Relaxed surfaces of V3Ni10Ga (C2/m)

Miller indices refer to the conventional cell with roughly a = 7.1 Å, b = 6.9 Å, c = 12.7 Å, beta = 98.3°. A slab's termination, or an adsorbate's site, needn't be the most stable one. Unless it was free, the lattice is the bulk crystal's, which may come from another functional.

A (001) slab (2 Ga, 20 Ni and 6 V atoms), relaxed in r2SCAN:
28
Lattice="4.9486 0 0 -0.1323 4.9468 0 0 0 25.4364" pbc="T T F"
Ga 3.628 1.286 7.142
Ni 1.154 1.282 7.452
Ni 1.092 3.755 7.476
Ni 3.566 3.759 7.452
Ni 2.496 0.12 9.147
Ni 4.763 2.448 9.147
V 2.292 2.586 9.157
V -0.115 4.93 9.156
Ni 1.155 1.284 10.934
Ni 1.089 3.758 10.924
Ni 3.563 3.758 10.934
Ni 3.63 1.284 10.972
Ni 4.91 0.038 12.718
V 2.431 0.053 12.718
Ni 2.349 2.531 12.718
V 4.829 2.516 12.718
Ni 1.155 1.284 14.502
Ni 3.63 1.284 14.464
Ni 1.089 3.758 14.512
Ni 3.563 3.758 14.502
Ni 2.496 0.121 16.29
Ni 4.763 2.448 16.29
V 2.293 2.586 16.28
V -0.114 4.929 16.28
Ni 1.157 1.287 17.984
Ni 1.086 3.761 17.96
Ni 3.56 3.756 17.984
Ga 3.631 1.283 18.295

A (11-2) slab (6 Ga, 60 Ni and 18 V atoms), relaxed in r2SCAN:
84
Lattice="4.9486 0 0 1.0546 15.2877 0 0 0 24.8707" pbc="T T F"
Ga 1.265 7.957 6.953
Ni 1.201 3.644 7.339
Ni 2.337 10.172 7.297
Ni 2.298 14.566 7.349
Ni 2.417 1.44 7.41
Ni 4.966 1.433 7.408
V 3.678 3.644 7.446
Ni 2.447 5.784 7.377
Ni 4.954 5.833 7.387
Ni 3.715 8.027 7.383
V 4.797 10.245 7.419
Ni 1.118 12.347 7.363
Ni 3.551 12.342 7.352
V 4.772 14.597 7.426
V 2.385 11.614 9.19
V 1.198 0.651 9.314
V 1.228 4.939 9.28
Ni 1.115 9.423 9.328
Ni 3.567 9.496 9.348
Ni 3.673 0.701 9.401
Ni 2.424 2.863 9.418
Ni 4.893 2.864 9.41
Ni 3.669 5.11 9.413
Ni 2.355 7.242 9.38
Ga 4.831 7.3 9.369
Ni 4.833 11.626 9.419
Ni 1.038 13.796 9.391
Ni 3.516 13.782 9.4
Ni 1.144 2.079 11.421
V 3.622 2.1 11.442
Ni 2.342 4.27 11.416
Ni 4.818 4.252 11.427
Ni 1.033 6.435 11.366
Ni 2.302 8.565 11.444
Ni 4.758 8.627 11.444
Ga 1.102 10.766 11.369
Ni 3.539 10.846 11.405
Ni 2.207 12.968 11.391
Ni 3.459 15.192 11.419
Ni 5.933 15.189 11.426
V 3.479 6.422 11.507
V 4.657 13.1 11.453
Ni 4.814 1.319 13.444
V 1.062 3.472 13.429
Ni 4.754 5.67 13.445
V 1.082 7.759 13.418
Ni 0.981 12.233 13.427
Ni 3.436 12.294 13.427
V 2.26 14.438 13.364
Ni 2.342 1.301 13.455
Ni 3.54 3.493 13.45
Ni 2.279 5.667 13.452
Ni 3.531 7.891 13.48
Ni 2.2 10.013 13.466
Ga 4.636 10.093 13.502
Ni 4.705 14.425 13.505
Ni 1.015 0.461 15.458
Ni 2.26 2.709 15.453
Ni 4.74 2.708 15.461
Ni 1.011 4.871 15.47
Ni 2.223 7.077 15.471
Ni 4.7 7.064 15.48
Ni 0.906 9.233 15.452
Ni 2.172 11.364 15.523
Ni 4.624 11.436 15.543
Ni 3.383 13.617 15.491
Ga 5.856 13.56 15.502
V 3.456 0.633 15.591
V 3.486 4.92 15.557
V 3.354 9.245 15.681
V 1.006 1.927 17.425
V 0.967 6.263 17.445
Ni 3.483 1.928 17.532
Ni 2.267 4.132 17.461
Ni 4.667 4.139 17.463
Ni 3.441 6.293 17.522
Ni 2.188 8.518 17.519
Ni 4.62 8.512 17.508
V 0.941 10.615 17.452
Ni 2.023 12.832 17.488
Ni 5.733 15.026 17.484
Ni 3.292 15.075 17.494
Ni 3.402 10.688 17.574
Ga 4.473 12.902 17.917
